Relaxed point defects in ZnAsSr2CaGaO4 (P21/m)

Each is one defect in a periodic cell, named by the atoms that it adds and removes. Nearby atoms may have rearranged, and its site needn't be the most stable one. Unless it was free, the lattice is the bulk crystal's, which may come from another functional.

One interstitial Ga atom (As10Ca10Ga11O40Sr20Zn10, charge +2, atomic moments summing to 0.6 μB), relaxed in r2SCAN:
101
Lattice="-3.8828 -7.7311 -0.0139 7.7657 -3.8655 0.0278 -0.0341 -3.8655 20.9814" pbc="T T T"
Ga -0.984 -4.821 1.037
As -2.868 -6.76 1.486
As 4.857 -6.791 1.51
As 0.962 -6.743 1.501
As 0.919 -2.897 1.503
As 4.846 -2.902 1.607
Sr -0.97 -8.683 3.315
Sr 2.924 -8.71 3.332
Sr 6.772 -4.853 3.344
Sr 2.881 -4.826 3.333
Sr -0.98 -4.838 3.731
O -2.928 -8.701 4.844
O 2.892 -10.654 4.898
O 0.977 -8.703 4.874
O 2.895 -6.77 4.883
O 4.817 -4.833 4.888
O 2.895 -2.88 4.9
O 4.798 -8.708 5.047
O -0.984 -6.816 5.037
O 1.002 -4.829 5.031
O 6.768 -6.723 5.064
Ga 0.952 -10.633 5.281
Ga 0.991 -6.802 5.342
Ga 0.984 -2.862 5.343
Ga 4.803 -10.675 5.357
Ga 4.797 -6.736 5.358
Sr -0.964 -8.695 6.962
Sr 2.903 -8.721 6.969
Sr -0.978 -4.834 7.026
Sr 2.894 -4.816 6.97
Sr 6.76 -4.837 6.988
O 0.93 -10.631 7.146
O 4.766 -10.687 7.206
O 0.974 -6.809 7.192
O 4.756 -6.722 7.207
O 0.966 -2.855 7.194
O 2.642 -12.555 9.377
Ca 1.122 -10.634 9.422
Ca 4.975 -10.636 9.448
O -1.207 -8.695 9.365
O 2.663 -8.728 9.379
Ca 1.152 -6.81 9.439
O -1.302 -4.829 9.365
O 2.645 -4.836 9.375
Ca 1.161 -2.869 9.437
Ca 4.979 -6.742 9.452
Ca 2.715 -12.567 11.631
Ca -1.141 -8.683 11.617
Ca 2.724 -8.727 11.637
Ca -1.185 -4.833 11.612
Ca 2.72 -4.825 11.629
O 1.2 -10.637 11.666
O 5.067 -10.626 11.688
O 1.222 -6.78 11.672
O 5.084 -6.763 11.692
O 1.218 -2.876 11.671
O -0.951 -4.844 13.846
O 2.933 -12.553 13.864
O -0.955 -8.695 13.85
O 2.916 -8.71 13.869
O 2.918 -4.822 13.862
Sr -2.934 -10.63 14.066
Sr 0.95 -10.633 14.081
Sr 4.833 -10.631 14.102
Sr 0.956 -6.767 14.08
Sr 4.832 -6.763 14.099
Ga 2.899 -12.558 15.721
Ga -0.984 -8.698 15.702
Ga 2.898 -8.701 15.726
Ga -0.981 -4.836 15.703
Ga 2.895 -4.83 15.718
O 0.954 -12.557 16.063
O 4.844 -12.561 16.103
O -0.99 -10.627 16.098
O 2.895 -10.631 16.11
O 0.954 -8.7 16.091
O 4.844 -8.704 16.079
O -0.986 -6.769 16.101
O 2.89 -6.766 16.084
O 6.781 -6.763 16.096
O 0.957 -4.832 16.081
Sr -2.935 -10.631 17.624
Sr 0.948 -10.63 17.642
Sr 0.951 -6.763 17.641
Sr 4.832 -6.765 17.628
Sr 4.832 -10.63 17.658
As -0.989 -12.665 19.282
As 2.781 -12.57 19.283
As 2.982 -8.69 19.289
As 6.761 -8.59 19.308
As -0.995 -8.695 19.375
Zn 4.615 -12.578 20.765
Zn -0.965 -10.84 20.768
Zn 1.144 -8.687 20.777
Zn -1.028 -6.545 20.766
Zn 2.88 -10.629 20.879
Zn 0.941 -4.823 20.861
Zn 2.847 -14.486 20.963
Zn 0.944 -12.608 20.96
Zn 4.818 -8.653 20.969
Zn 2.906 -6.77 20.963

O in place of one Sr atom (As10Ca10Ga10O41Sr19Zn10, charge +2), loosely relaxed in r2SCAN:
100
Lattice="-3.8828 -7.7311 -0.0139 7.7657 -3.8655 0.0278 -0.0341 -3.8655 20.9814" pbc="T T T"
Zn 2.913 -10.632 0.026
Zn 2.913 -6.771 0.025
Zn -0.955 -6.746 0.03
Zn -0.978 -2.895 0.006
Zn 2.902 -2.916 0.037
As 0.97 -6.765 1.574
As 4.848 -6.772 1.575
As -2.917 -6.748 1.556
As 0.961 -2.894 1.569
As 4.847 -2.922 1.582
Sr -0.981 -8.699 3.288
Sr 2.906 -8.698 3.308
Sr -0.976 -4.831 3.293
Sr 2.9 -4.834 3.31
Sr 6.784 -4.835 3.322
O 2.897 -10.632 4.888
O -2.925 -8.7 4.853
O 0.958 -8.698 4.865
O 4.842 -8.698 4.881
O -0.986 -6.766 4.873
O 2.896 -6.765 4.892
O 0.958 -4.832 4.869
O 4.84 -4.833 4.883
O -0.987 -2.9 4.878
O 2.896 -2.9 4.893
Ga 0.956 -10.629 5.249
Ga 0.953 -6.767 5.248
Ga 4.838 -10.634 5.262
Ga 4.839 -6.765 5.266
Ga 0.954 -2.9 5.253
Sr -0.981 -8.703 6.878
Sr 2.898 -8.697 6.897
Sr -0.98 -4.829 6.876
Sr 2.901 -4.832 6.897
Sr 6.779 -4.831 6.919
O 0.937 -10.629 7.116
O 4.817 -10.632 7.127
O 0.933 -6.763 7.115
O 4.813 -6.769 7.133
O 0.932 -2.899 7.12
O -1.216 -8.728 9.329
O -1.204 -4.824 9.33
O 2.62 -12.567 9.353
Ca 1.124 -10.609 9.368
Ca 5.054 -10.634 9.37
O 2.641 -8.674 9.35
Ca 5.011 -6.766 9.382
Ca 1.127 -6.749 9.366
O 2.644 -4.839 9.351
Ca 1.133 -2.924 9.37
Ca 2.674 -12.58 11.598
O 5.153 -10.633 11.616
Ca -1.143 -8.719 11.581
Ca 2.698 -8.663 11.6
Ca -1.126 -4.834 11.584
Ca 2.725 -4.837 11.606
O 1.181 -10.612 11.662
O 1.213 -6.753 11.661
O 5.064 -6.759 11.673
O 1.196 -2.922 11.659
O 2.904 -12.558 13.896
O -0.984 -8.703 13.888
O 2.921 -8.676 13.903
O -0.965 -4.839 13.891
O 2.913 -4.841 13.91
Sr 4.795 -10.634 13.963
Sr -2.933 -10.645 14.054
Sr 0.926 -10.629 14.076
Sr 0.955 -6.764 14.068
Sr 4.834 -6.748 14.086
Ga 2.875 -12.554 15.774
Ga -0.997 -8.73 15.759
Ga 2.874 -8.674 15.777
Ga -0.954 -4.806 15.76
Ga 2.898 -4.841 15.785
O 0.967 -12.516 16.136
O 4.815 -12.504 16.148
O -1.044 -10.629 16.142
O 2.936 -10.595 16.137
O 0.93 -8.675 16.118
O 0.94 -4.901 16.14
O 4.867 -8.773 16.167
O -1.083 -6.778 16.168
O 2.951 -6.785 16.172
O 6.77 -6.759 16.155
O 4.873 -10.599 16.401
Sr -2.94 -10.582 17.754
Sr 0.985 -10.622 17.758
Sr 0.914 -6.773 17.784
Sr 4.836 -6.8 17.794
As -1 -12.558 19.41
As 2.892 -12.548 19.404
As -1.019 -8.677 19.392
As 2.902 -8.723 19.401
As 6.755 -8.709 19.415
Zn 4.81 -12.556 20.935
Zn 0.942 -8.694 20.926
Zn 4.822 -8.715 20.933
Zn 0.955 -12.58 20.96
Zn 0.917 -4.815 20.955

O in place of one Sr atom (As10Ca10Ga10O41Sr19Zn10, charge -2), loosely relaxed in r2SCAN:
100
Lattice="-3.8828 -7.7311 -0.0139 7.7657 -3.8655 0.0278 -0.0341 -3.8655 20.9814" pbc="T T T"
Zn 0.979 -4.833 0.033
Zn 2.918 -10.628 0.065
Zn 0.982 -8.693 0.062
Zn 4.856 -8.702 0.068
Zn -0.965 -6.751 0.059
Zn 2.926 -6.763 0.065
Zn 4.86 -4.833 0.077
Zn -0.967 -2.899 0.051
Zn 2.927 -2.9 0.071
Zn 0.966 -0.971 0.059
As -2.914 -6.768 1.653
As 0.978 -6.761 1.665
As 4.857 -6.774 1.679
As 0.98 -2.912 1.658
As 4.864 -2.901 1.686
Sr -0.965 -8.706 3.258
Sr 2.917 -8.694 3.311
Sr 6.8 -4.861 3.301
Sr -0.982 -4.836 3.274
Sr 2.929 -4.845 3.301
O 2.917 -10.65 4.894
O -2.907 -8.725 4.893
O 0.97 -8.698 4.938
O -0.985 -6.778 4.911
O 4.865 -4.858 4.933
O 0.965 -4.839 4.863
O -0.978 -2.913 4.946
O 2.928 -2.91 4.939
O 4.854 -8.703 4.957
O 2.914 -6.772 4.973
Ga 0.995 -10.659 5.261
Ga 4.834 -10.641 5.266
Ga 0.973 -6.751 5.267
Ga 4.848 -6.775 5.33
Ga 0.966 -2.93 5.262
Sr -0.959 -8.733 6.787
Sr -0.974 -4.852 6.899
Sr 2.866 -8.688 7.001
Sr 6.812 -4.858 6.961
Sr 2.913 -4.83 6.982
O 1.008 -10.668 7.129
O 4.814 -10.688 7.142
O 0.908 -6.699 7.135
O 0.97 -2.925 7.137
O 4.865 -6.769 7.22
O -0.983 -8.696 9.288
O 2.289 -8.611 9.313
Ca -2.652 -7.014 9.317
O 2.921 -4.463 9.34
O 3.094 -12.831 9.445
Ca 0.793 -10.461 9.395
Ca 0.777 -6.889 9.413
O -1.18 -5.041 9.368
Ca 5.258 -6.787 9.507
Ca 1.13 -2.81 9.456
O 4.232 -10.16 11.266
O 1.042 -10.55 11.647
Ca 2.716 -8.451 11.597
O 4.704 -7.045 11.621
O 1.039 -6.684 11.635
Ca 2.709 -4.839 11.594
Ca 2.965 -12.082 11.684
Ca -0.876 -8.939 11.709
O -2.494 -7.272 11.662
Ca -1.461 -5.11 11.718
O 1.446 -2.888 11.667
O 2.759 -12.693 13.818
O -0.881 -4.662 13.82
O -0.78 -8.823 13.891
O 2.701 -8.513 13.867
O 2.916 -4.844 13.863
Sr -2.935 -10.588 14.061
Sr 4.803 -6.769 14.083
Sr 0.887 -6.734 14.132
Sr 0.992 -10.608 14.158
Ga 2.933 -12.526 15.667
Ga 2.912 -8.706 15.692
Ga 6.716 -8.701 15.69
Ga -1.018 -8.646 15.71
Ga 2.89 -4.823 15.735
O 4.836 -12.611 16.147
O 0.955 -12.542 16.114
O -0.994 -10.632 16.146
O 2.836 -10.624 16.139
O 4.813 -8.622 16.148
O 0.939 -4.82 16.097
O 0.947 -8.682 16.202
O -0.949 -6.733 16.154
O 2.885 -6.734 16.171
O 6.767 -6.748 16.164
Sr 4.818 -10.619 17.598
Sr -2.954 -10.651 17.679
Sr 0.928 -10.616 17.718
Sr 0.96 -6.75 17.718
Sr 4.836 -6.72 17.712
As -0.997 -12.555 19.478
As 2.891 -12.554 19.475
As -1.011 -8.687 19.456
As 2.903 -8.697 19.473
As 6.758 -8.696 19.49

O in place of one Sr atom (As10Ca10Ga10O41Sr19Zn10, charge -4), loosely relaxed in r2SCAN:
100
Lattice="-3.8828 -7.7311 -0.0139 7.7657 -3.8655 0.0278 -0.0341 -3.8655 20.9814" pbc="T T T"
Zn 2.893 -10.634 0.086
Zn 0.952 -8.691 0.09
Zn 4.822 -8.703 0.095
Zn -0.993 -6.762 0.075
Zn 2.889 -6.763 0.083
Zn 0.944 -4.826 0.077
Zn 4.832 -4.828 0.089
Zn -0.987 -2.902 0.085
Zn 2.902 -2.902 0.096
Zn 0.955 -0.972 0.086
As -2.938 -6.761 1.705
As 0.952 -6.751 1.711
As 4.823 -6.757 1.715
As 0.954 -2.9 1.718
As 4.84 -2.895 1.725
Sr -0.976 -8.682 3.262
Sr 2.883 -8.677 3.307
Sr -1 -4.819 3.28
Sr 2.903 -4.823 3.312
Sr 6.763 -4.839 3.311
O 2.874 -10.622 4.888
O -2.924 -8.689 4.854
O 4.83 -8.685 4.932
O -0.993 -6.752 4.942
O 2.888 -6.754 4.94
O 0.946 -4.808 4.888
O 2.91 -2.876 4.932
O 0.944 -8.672 4.956
O 6.759 -6.756 4.983
O 4.829 -4.834 4.959
Ga 4.804 -10.617 5.234
Ga 0.952 -2.883 5.236
Ga 0.961 -10.632 5.273
Ga 4.809 -6.755 5.323
Ga 0.969 -6.73 5.277
Sr -0.98 -8.686 6.818
Sr -0.969 -4.825 6.876
Sr 2.849 -8.674 7.007
Sr 2.896 -4.775 7.041
Sr 6.763 -4.839 6.975
O 4.753 -10.671 7.099
O 0.96 -10.617 7.149
O 0.973 -2.861 7.102
O 4.796 -6.78 7.202
O 0.937 -6.68 7.151
Ca 5.127 -10.712 9.291
O 2.41 -8.632 9.346
O -1.005 -8.544 9.34
O 6.904 -5.245 9.347
O -1.227 -5.036 9.269
O 2.836 -4.27 9.37
Ca 1.106 -2.652 9.418
Ca 0.729 -10.368 9.492
Ca 0.824 -6.898 9.467
Ca 5.258 -6.914 9.501
O 4.707 -10.713 11.411
O 1.382 -10.781 11.548
Ca 3.065 -12.396 11.634
O -2.729 -10.283 11.617
Ca 3.113 -9.009 11.57
O 4.799 -7.352 11.569
O 0.834 -6.229 11.552
Ca 2.471 -4.536 11.611
Ca -1.297 -5.177 11.86
Ca -1.436 -8.401 12.044
O 2.791 -8.661 13.75
O 2.794 -12.656 13.82
O 6.779 -8.1 13.812
O 2.962 -4.903 13.769
O -0.899 -9.434 13.855
Sr 1.254 -6.774 13.91
Sr 1.051 -10.716 14.032
O -1.182 -6.85 13.953
Sr 4.872 -6.736 14.031
Sr -2.992 -10.63 14.275
Ga -1.164 -5.371 15.246
Ga -1.126 -8.273 15.305
Ga 2.947 -8.778 15.589
Ga 2.954 -12.494 15.669
Ga 2.879 -4.891 15.665
O 0.832 -5.046 15.818
O 0.936 -12.539 16.04
O -2.866 -8.68 16.039
O 0.914 -8.658 15.952
O 4.85 -8.706 16.02
O 2.951 -6.811 16.087
O 2.813 -10.616 16.189
O -1.15 -10.906 16.314
O 6.814 -6.544 16.294
O -1.034 -6.792 16.55
Sr -3.006 -10.678 17.646
Sr 0.801 -10.578 17.552
Sr 0.998 -6.79 17.597
Sr 4.895 -6.774 17.576
Sr 4.736 -10.638 17.685
As -1.012 -12.579 19.515
As 2.847 -12.556 19.522
As -1.029 -8.699 19.518
As 2.856 -8.694 19.515
As 6.746 -8.709 19.544

O in place of one Ca atom (As10Ca9Ga10O41Sr20Zn10, charge -2), loosely relaxed in r2SCAN:
100
Lattice="-3.8828 -7.7311 -0.0139 7.7657 -3.8655 0.0278 -0.0341 -3.8655 20.9814" pbc="T T T"
Zn 2.91 -10.63 0.016
Zn 0.962 -8.69 0.002
Zn -0.981 -6.76 -0.002
Zn -0.971 -2.896 -0.004
Zn 0.967 -0.965 0.007
As -2.92 -6.762 1.582
As 0.953 -6.75 1.58
As 4.843 -6.765 1.588
As 0.97 -2.899 1.581
As 4.84 -2.901 1.59
Sr -0.97 -8.703 3.305
Sr 2.871 -8.664 3.287
Sr 6.764 -4.851 3.309
Sr -0.968 -4.809 3.306
Sr 2.905 -4.836 3.314
O 2.876 -10.621 4.795
O -2.932 -8.693 4.808
O 4.821 -8.683 4.81
O 0.948 -8.678 4.902
O 2.884 -6.753 4.909
O -1.015 -6.75 4.903
O 4.838 -4.85 4.904
O 0.963 -4.82 4.883
O -0.983 -2.895 4.913
O 2.913 -2.907 4.887
Ga 4.815 -10.622 5.136
Ga 0.967 -10.631 5.27
Ga 4.839 -6.781 5.296
Ga 0.932 -6.748 5.289
Ga 0.957 -2.882 5.279
O 4.442 -10.567 7.002
Sr 2.846 -8.642 7.011
Sr 2.913 -4.838 6.96
O 0.998 -10.663 7.125
Sr -0.948 -8.754 7.066
O 0.965 -6.725 7.147
Sr -1.007 -4.843 7.089
Sr 6.75 -4.838 7.07
O 1.003 -2.84 7.133
O 4.787 -6.814 7.163
O -2.192 -6.843 7.929
O -0.763 -9.2 9.429
O 2.521 -8.554 9.388
Ca 1.111 -6.798 9.435
O 2.628 -4.922 9.381
O 6.319 -4.884 9.417
O -0.807 -4.273 9.409
Ca 1.096 -2.997 9.413
Ca 1.083 -10.541 9.47
Ca 5.013 -6.722 9.494
Ca 3.114 -12.282 11.511
Ca 3.168 -8.971 11.518
Ca -1.218 -8.556 11.507
Ca -1.231 -5.027 11.495
O 0.714 -6.412 11.645
Ca 2.501 -4.805 11.601
O 1.493 -10.659 11.704
O -2.623 -10.468 11.676
O 4.759 -7.267 11.663
O 4.892 -10.706 11.785
O 2.915 -12.63 13.846
O -0.929 -8.684 13.845
O 2.904 -4.852 13.837
O 2.873 -8.684 13.864
O -1.002 -4.805 13.861
Sr 0.994 -10.623 13.999
Sr 0.913 -6.777 14.028
Sr 4.834 -6.802 13.981
Sr -2.948 -10.605 14.053
Sr 4.851 -10.631 14.187
Ga 2.874 -12.585 15.714
Ga -0.969 -8.714 15.712
Ga 2.879 -8.683 15.725
Ga -0.989 -4.816 15.723
Ga 2.9 -4.839 15.707
O 0.947 -12.567 16.088
O 4.841 -12.566 16.09
O -0.995 -10.641 16.09
O 2.896 -10.644 16.09
O 0.951 -8.701 16.131
O 4.821 -8.703 16.118
O -0.996 -6.763 16.1
O 2.883 -6.759 16.123
O 0.953 -4.831 16.079
O 6.776 -6.765 16.172
Sr -2.931 -10.631 17.69
Sr 0.947 -10.643 17.691
Sr 4.823 -10.637 17.727
Sr 0.942 -6.757 17.703
Sr 4.817 -6.766 17.715
As -1.006 -12.56 19.388
As 2.877 -12.567 19.401
As -1.004 -8.697 19.38
As 2.876 -8.705 19.389
As 6.764 -8.695 19.413
Zn 4.816 -12.566 20.994
Zn 2.867 -10.631 20.99
Zn 0.934 -8.689 20.972
Zn 4.81 -8.702 20.985
Zn 2.878 -6.771 20.983

O in place of one Ca atom (As10Ca9Ga10O41Sr20Zn10, charge -4), relaxed in r2SCAN:
100
Lattice="-3.8828 -7.7311 -0.0139 7.7657 -3.8655 0.0278 -0.0341 -3.8655 20.9814" pbc="T T T"
As -2.919 -6.764 1.548
As 0.947 -6.757 1.544
As 0.955 -2.906 1.546
As 4.842 -6.768 1.552
As 4.826 -2.903 1.55
Sr 2.884 -8.689 3.299
Sr 2.905 -4.853 3.335
Sr 6.748 -4.856 3.338
Sr -0.986 -8.719 3.355
Sr -0.972 -4.822 3.381
O 2.864 -10.642 4.776
O -2.959 -8.726 4.772
O 0.971 -8.691 4.835
O 4.801 -8.717 4.819
O -0.992 -6.772 4.848
O 2.886 -6.775 4.862
O 4.824 -4.866 4.911
O 0.985 -4.824 4.868
O -0.997 -2.89 4.891
O 2.902 -2.932 4.86
Ga 4.824 -10.664 5.245
Ga 0.937 -10.614 5.278
Ga 0.926 -6.77 5.3
Ga 4.845 -6.819 5.332
Ga 0.941 -2.899 5.343
Sr 2.892 -8.771 6.988
Sr 2.907 -4.805 6.953
O 1.025 -10.655 7.113
O 4.693 -10.681 7.072
O 1.001 -6.754 7.138
Sr 6.79 -4.833 7.075
O 4.717 -6.838 7.176
O 0.997 -2.823 7.185
Sr -1.084 -8.541 7.492
Sr -1.179 -5.193 7.548
O 2.379 -12.511 9.371
O 2.526 -8.692 9.357
O -0.955 -6.868 9.403
Ca 1.267 -6.852 9.447
O 2.706 -5.053 9.359
Ca 1.114 -10.6 9.455
O -0.905 -9.728 9.466
Ca 4.9 -6.554 9.472
O -1.034 -3.967 9.515
Ca 1.081 -3.167 9.51
Ca -1.292 -8.451 11.192
Ca -1.159 -5.383 11.165
Ca 3.131 -12.285 11.481
Ca 3.099 -8.931 11.528
O -2.941 -10.043 11.615
Ca 2.891 -5.092 11.59
O 1.448 -10.641 11.717
O 4.299 -6.853 11.669
O 0.949 -6.346 11.687
O 4.757 -10.581 11.802
O 2.853 -12.608 13.849
O -0.939 -8.642 13.804
O -1.046 -4.795 13.815
O 2.895 -4.739 13.844
Sr -2.963 -10.576 13.869
O 2.873 -8.679 13.874
Sr 0.973 -10.59 13.964
Sr 4.836 -6.795 13.965
Sr 0.919 -6.748 13.992
Sr 4.839 -10.616 14.14
Ga 2.858 -12.57 15.701
Ga -0.988 -8.696 15.665
Ga 2.867 -8.672 15.722
Ga 6.769 -8.66 15.704
Ga 2.88 -4.794 15.698
O 4.823 -12.55 16.066
O 0.927 -12.548 16.101
O -1 -10.604 16.11
O 2.881 -10.629 16.104
O 0.94 -8.679 16.122
O 4.81 -8.686 16.116
O -1.007 -6.744 16.083
O 2.871 -6.731 16.092
O 0.935 -4.817 16.07
O 6.754 -6.752 16.159
Sr -2.947 -10.612 17.646
Sr 0.934 -10.621 17.679
Sr 4.817 -10.626 17.695
Sr 0.926 -6.739 17.672
Sr 4.802 -6.749 17.69
As -1.014 -8.688 19.347
As 2.873 -12.558 19.37
As -1.021 -12.55 19.351
As 2.864 -8.693 19.352
As 6.756 -8.68 19.377
Zn 0.918 -12.557 20.949
Zn 0.922 -8.692 20.947
Zn -1.012 -6.753 20.944
Zn 2.873 -14.49 20.981
Zn 4.815 -12.568 20.971
Zn -1.021 -10.623 20.954
Zn 2.863 -10.625 20.967
Zn 4.803 -8.7 20.952
Zn 2.859 -6.762 20.956
Zn 0.922 -4.827 20.966

O in place of one Zn atom (As10Ca10Ga10O41Sr20Zn9, charge -2), loosely relaxed in r2SCAN:
100
Lattice="-3.8828 -7.7311 -0.0139 7.7657 -3.8655 0.0278 -0.0341 -3.8655 20.9814" pbc="T T T"
Zn 0.83 -4.998 0.002
Zn 2.918 -6.786 0.076
As -2.495 -6.756 1.171
As 1.001 -2.905 1.527
As 4.944 -2.875 1.531
As 1.012 -6.783 1.648
As 4.942 -6.773 1.56
O -3.081 -6.762 2.971
Sr -0.989 -8.665 3.204
Sr 2.985 -8.742 3.23
Sr -0.983 -4.874 3.215
Sr 2.949 -4.842 3.193
Sr 6.869 -4.779 3.243
O 0.99 -4.837 4.841
O 4.876 -4.83 4.848
O -2.889 -8.742 4.944
O 0.986 -8.706 4.858
O -0.926 -6.77 4.919
O 2.938 -6.764 4.898
O -0.952 -2.897 4.857
O 2.921 -2.908 4.858
O 2.882 -10.631 5.021
O 4.879 -8.657 4.976
Ga -2.902 -6.767 5.086
Ga 0.959 -10.631 5.225
Ga 1.001 -6.772 5.196
Ga 4.878 -6.743 5.234
Ga 0.98 -2.926 5.218
Sr -0.977 -8.678 6.808
Sr 2.943 -8.711 6.815
Sr -0.978 -4.859 6.817
Sr 2.921 -4.838 6.841
Sr 6.83 -4.816 6.836
O 0.884 -10.644 7.117
O 4.871 -10.633 7.079
O 0.993 -6.762 7.1
O 4.857 -6.698 7.127
O 0.964 -2.961 7.112
O 2.707 -12.528 9.344
Ca 1.15 -10.638 9.348
Ca 5.019 -10.632 9.338
O -1.228 -8.704 9.325
O 2.66 -8.732 9.333
Ca 1.183 -6.792 9.344
O 2.683 -4.859 9.349
O -1.25 -4.818 9.325
Ca 5.065 -6.727 9.362
Ca 1.184 -2.902 9.351
Ca 2.716 -12.549 11.625
O 1.205 -10.634 11.641
O 5.063 -10.633 11.644
Ca -1.169 -8.695 11.601
Ca 2.706 -8.718 11.614
O 1.215 -6.779 11.633
Ca -1.199 -4.838 11.596
Ca 2.727 -4.841 11.622
O 1.225 -2.897 11.639
O 5.097 -6.746 11.651
O -0.971 -4.819 13.848
O 2.917 -12.566 13.874
O -0.971 -8.7 13.857
O 2.92 -8.709 13.855
O 2.912 -4.836 13.875
Sr -2.926 -10.631 14.123
Sr 0.943 -10.635 14.138
Sr 4.839 -10.635 14.148
Sr 0.95 -6.768 14.131
Sr 4.839 -6.758 14.146
Ga 2.896 -8.704 15.745
Ga -0.989 -4.826 15.747
Ga 2.892 -12.563 15.771
Ga -0.989 -8.696 15.759
Ga 2.89 -4.837 15.775
O -0.993 -6.759 16.048
O 0.948 -12.566 16.067
O 4.833 -12.562 16.081
O -0.995 -10.631 16.071
O 2.888 -10.631 16.084
O 0.956 -8.703 16.059
O 4.832 -8.7 16.075
O 2.887 -6.778 16.069
O 6.768 -6.763 16.113
O 0.95 -4.831 16.065
Sr -2.935 -10.623 17.755
Sr 0.931 -10.631 17.76
Sr 4.831 -10.633 17.766
Sr 0.947 -6.774 17.751
Sr 4.805 -6.773 17.772
As -1.008 -12.546 19.312
As -0.993 -8.728 19.31
As 6.742 -8.682 19.343
As 2.835 -12.529 19.365
As 2.858 -8.745 19.422
Zn 2.979 -14.459 20.933
Zn 4.861 -12.5 20.854
Zn -0.946 -6.783 20.869
Zn 2.893 -6.767 20.911
Zn 0.971 -4.878 20.85
Zn 0.789 -12.416 20.961
Zn 4.836 -8.692 20.964

O in place of one Ga atom (As10Ca10Ga9O41Sr20Zn10, charge -3), loosely relaxed in r2SCAN:
100
Lattice="-3.8828 -7.7311 -0.0139 7.7657 -3.8655 0.0278 -0.0341 -3.8655 20.9814" pbc="T T T"
Zn 2.886 -6.764 0.016
Zn 4.842 -4.863 0.017
Zn -0.97 -2.896 -0.003
Zn 2.932 -2.909 0.014
As -2.927 -6.759 0.979
As 0.938 -6.76 1.544
As 0.958 -2.869 1.544
As 4.852 -6.803 1.558
As 4.872 -2.898 1.559
O -2.927 -6.766 2.759
Sr -1.081 -8.556 3.445
Sr 2.907 -4.84 3.356
Sr 3.002 -8.846 3.513
Sr -1.151 -4.935 3.473
Sr 6.925 -4.736 3.502
O 0.968 -4.78 4.82
O 2.836 -6.735 4.906
O 4.81 -4.896 4.878
O 2.958 -2.929 4.886
O 2.715 -10.676 5.008
O -2.889 -8.891 4.951
O 0.948 -8.697 5.022
O 4.79 -8.522 5.035
O -0.812 -6.736 4.978
O -0.997 -2.904 5.018
Ga 0.898 -10.643 5.348
Ga 1.008 -6.756 5.344
Ga 0.941 -2.974 5.332
Ga 4.83 -6.708 5.381
Sr -1.17 -8.534 6.738
Sr 3.091 -12.411 6.846
Sr -1.186 -5.021 6.812
Sr 3.016 -8.889 6.888
Sr 2.89 -4.826 7.023
O 0.909 -10.734 7.233
O 0.958 -6.63 7.231
O 1.045 -2.948 7.211
O 4.744 -6.698 7.274
O 4.804 -10.651 7.412
Ca 0.72 -10.428 9.4
O 2.454 -8.721 9.42
Ca 0.842 -7.009 9.379
Ca 5.279 -6.77 9.391
O -1.195 -4.901 9.44
Ca 1.044 -2.846 9.396
O 3.126 -12.862 9.484
Ca 4.975 -10.741 9.501
O -0.987 -8.624 9.466
O 2.907 -4.411 9.475
Ca 2.698 -12.53 11.643
Ca 2.669 -8.695 11.597
Ca -1.134 -4.895 11.65
Ca 2.679 -4.831 11.611
O 1.228 -10.631 11.712
Ca -1.235 -8.728 11.705
O 5.102 -6.766 11.701
O 1.135 -6.688 11.686
O 5.092 -10.673 11.801
O 1.229 -2.896 11.753
O 2.927 -12.581 13.914
O -0.943 -8.704 13.92
O 2.906 -8.678 13.885
O -0.954 -4.825 13.908
O 2.927 -4.834 13.906
Sr -2.933 -10.639 14.146
Sr 0.951 -10.64 14.125
Sr 0.954 -6.758 14.125
Sr 4.839 -6.763 14.114
Sr 4.83 -10.63 14.186
Ga 2.893 -12.569 15.79
Ga -0.981 -8.7 15.789
Ga 2.895 -8.69 15.76
Ga -0.983 -4.833 15.783
Ga 2.907 -4.835 15.782
O 0.96 -12.566 16.094
O 4.836 -12.565 16.122
O -0.989 -10.632 16.12
O 2.89 -10.625 16.096
O 0.964 -8.693 16.097
O 4.832 -8.702 16.095
O -0.989 -6.765 16.105
O 2.898 -6.766 16.111
O 0.964 -4.832 16.1
O 6.78 -6.771 16.152
Sr -2.932 -10.634 17.743
Sr 0.952 -10.618 17.725
Sr 4.814 -10.628 17.742
Sr 0.966 -6.764 17.727
Sr 4.829 -6.784 17.737
As -0.955 -12.603 19.266
As 2.846 -12.529 19.279
As -0.959 -8.654 19.261
As 6.729 -8.745 19.289
As 2.878 -8.701 19.366
Zn 2.716 -14.51 20.8
Zn 4.815 -12.403 20.799
Zn -0.857 -10.623 20.795
Zn 0.948 -4.986 20.79
Zn 0.936 -12.559 20.98
Zn 0.94 -8.671 20.98
